Relaxed structures from a DFT study of Pd on W's site in W (Im-3m)

They can include metastable forms and reference structures, such as a clean host or a free molecule. Learned potentials proposed many of the starting structures, and made any amorphous part.

A periodic cell (PdW215), relaxed in r2SCAN:
216
Lattice="-9.507 9.507 9.507 9.507 -9.507 9.507 9.507 9.507 -9.507" pbc="T T T"
W 7.903 7.903 -7.903
W 6.333 6.333 -6.333
W 9.507 6.338 -6.338
W 6.338 9.507 -6.338
W 4.753 4.753 -4.753
W 7.923 4.754 -4.754
W 11.091 4.754 -4.754
W 4.754 7.923 -4.754
W 7.923 7.923 -4.751
W 4.754 11.091 -4.754
W 3.174 3.174 -3.174
W 6.338 3.168 -3.168
W 9.507 3.168 -3.168
W 12.676 3.168 -3.168
W 3.168 6.338 -3.168
W 6.339 6.339 -3.169
W 9.507 6.338 -3.169
W 3.168 9.507 -3.168
W 6.338 9.507 -3.169
W 3.168 12.676 -3.168
W 1.604 1.604 -1.604
W 4.756 1.584 -1.584
W 7.923 1.584 -1.584
W 11.091 1.584 -1.584
W 14.258 1.584 -1.584
W 1.584 4.756 -1.584
W 4.753 4.753 -1.584
W 7.922 4.753 -1.585
W 11.092 4.753 -1.585
W 1.584 7.923 -1.584
W 4.753 7.922 -1.585
W 7.923 7.923 -1.584
W 1.584 11.091 -1.584
W 4.753 11.092 -1.585
W 1.584 14.258 -1.584
Pd 0 0 0
W 3.129 0 0
W 6.327 0 0
W 9.507 0 0
W 12.687 0 0
W 15.885 0 0
W 0 3.129 0
W 3.169 3.169 0
W 6.338 3.169 0
W 9.507 3.169 0
W 12.676 3.169 0
W 0 6.327 0
W 3.169 6.338 0
W 6.339 6.339 0
W 9.507 6.338 0
W 0 9.507 0
W 3.169 9.507 0
W 6.338 9.507 0
W 0 12.687 0
W 3.169 12.676 0
W 0 15.885 0
W 1.604 -1.604 1.604
W 4.756 -1.584 1.584
W 7.923 -1.584 1.584
W 11.091 -1.584 1.584
W 14.258 -1.584 1.584
W -1.604 1.604 1.604
W 1.604 1.604 1.604
W 4.756 1.584 1.584
W 7.923 1.584 1.584
W 11.091 1.584 1.584
W 14.258 1.584 1.584
W -1.584 4.756 1.584
W 1.584 4.756 1.584
W 4.753 4.753 1.584
W 7.922 4.753 1.585
W 11.092 4.753 1.585
W -1.584 7.923 1.584
W 1.584 7.923 1.584
W 4.753 7.922 1.585
W 7.923 7.923 1.584
W -1.584 11.091 1.584
W 1.584 11.091 1.584
W 4.753 11.092 1.585
W -1.584 14.258 1.584
W 1.584 14.258 1.584
W 0 0 3.129
W 3.174 -3.174 3.174
W 6.338 -3.168 3.168
W 9.507 -3.168 3.168
W 12.676 -3.168 3.168
W 3.169 0 3.169
W 6.338 0 3.169
W 9.507 0 3.169
W 12.676 0 3.169
W -3.174 3.174 3.174
W 0 3.169 3.169
W 3.174 3.174 3.174
W 6.338 3.168 3.168
W 9.507 3.168 3.168
W 12.676 3.168 3.168
W -3.168 6.338 3.168
W 0 6.338 3.169
W 3.168 6.338 3.168
W 6.339 6.339 3.169
W 9.507 6.338 3.169
W -3.168 9.507 3.168
W 0 9.507 3.169
W 3.168 9.507 3.168
W 6.338 9.507 3.169
W -3.168 12.676 3.168
W 0 12.676 3.169
W 3.168 12.676 3.168
W 4.753 -4.753 4.753
W 7.923 -4.754 4.754
W 11.091 -4.754 4.754
W 1.584 -1.584 4.756
W 4.753 -1.584 4.753
W 7.922 -1.585 4.753
W 11.092 -1.585 4.753
W -1.584 1.584 4.756
W 1.584 1.584 4.756
W 4.753 1.584 4.753
W 7.922 1.585 4.753
W 11.092 1.585 4.753
W -4.753 4.753 4.753
W -1.584 4.753 4.753
W 1.584 4.753 4.753
W 4.753 4.753 4.753
W 7.923 4.754 4.754
W 11.091 4.754 4.754
W -4.754 7.923 4.754
W -1.585 7.922 4.753
W 1.585 7.922 4.753
W 4.754 7.923 4.754
W 7.923 7.923 4.751
W -4.754 11.091 4.754
W -1.585 11.092 4.753
W 1.585 11.092 4.753
W 4.754 11.091 4.754
W 6.333 -6.333 6.333
W 9.507 -6.338 6.338
W 3.168 -3.168 6.338
W 6.339 -3.169 6.339
W 9.507 -3.169 6.338
W 0 0 6.327
W 3.169 0 6.338
W 6.339 0 6.339
W 9.507 0 6.338
W -3.168 3.168 6.338
W 0 3.169 6.338
W 3.168 3.168 6.338
W 6.339 3.169 6.339
W 9.507 3.169 6.338
W -6.333 6.333 6.333
W -3.169 6.339 6.339
W 0 6.339 6.339
W 3.169 6.339 6.339
W 6.333 6.333 6.333
W 9.507 6.338 6.338
W -6.338 9.507 6.338
W -3.169 9.507 6.338
W 0 9.507 6.338
W 3.169 9.507 6.338
W 6.338 9.507 6.338
W 7.903 -7.903 7.903
W 4.754 -4.754 7.923
W 7.923 -4.751 7.923
W 1.584 -1.584 7.923
W 4.753 -1.585 7.922
W 7.923 -1.584 7.923
W -1.584 1.584 7.923
W 1.584 1.584 7.923
W 4.753 1.585 7.922
W 7.923 1.584 7.923
W -4.754 4.754 7.923
W -1.585 4.753 7.922
W 1.585 4.753 7.922
W 4.754 4.754 7.923
W 7.923 4.751 7.923
W -7.903 7.903 7.903
W -4.751 7.923 7.923
W -1.584 7.923 7.923
W 1.584 7.923 7.923
W 4.751 7.923 7.923
W 7.903 7.903 7.903
W 6.338 -6.338 9.507
W 3.168 -3.168 9.507
W 6.338 -3.169 9.507
W 0 0 9.507
W 3.169 0 9.507
W 6.338 0 9.507
W -3.168 3.168 9.507
W 0 3.169 9.507
W 3.168 3.168 9.507
W 6.338 3.169 9.507
W -6.338 6.338 9.507
W -3.169 6.338 9.507
W 0 6.338 9.507
W 3.169 6.338 9.507
W 6.338 6.338 9.507
W 4.754 -4.754 11.091
W 1.584 -1.584 11.091
W 4.753 -1.585 11.092
W -1.584 1.584 11.091
W 1.584 1.584 11.091
W 4.753 1.585 11.092
W -4.754 4.754 11.091
W -1.585 4.753 11.092
W 1.585 4.753 11.092
W 4.754 4.754 11.091
W 3.168 -3.168 12.676
W 0 0 12.687
W 3.169 0 12.676
W -3.168 3.168 12.676
W 0 3.169 12.676
W 3.168 3.168 12.676
W 1.584 -1.584 14.258
W -1.584 1.584 14.258
W 1.584 1.584 14.258
W 0 0 15.885
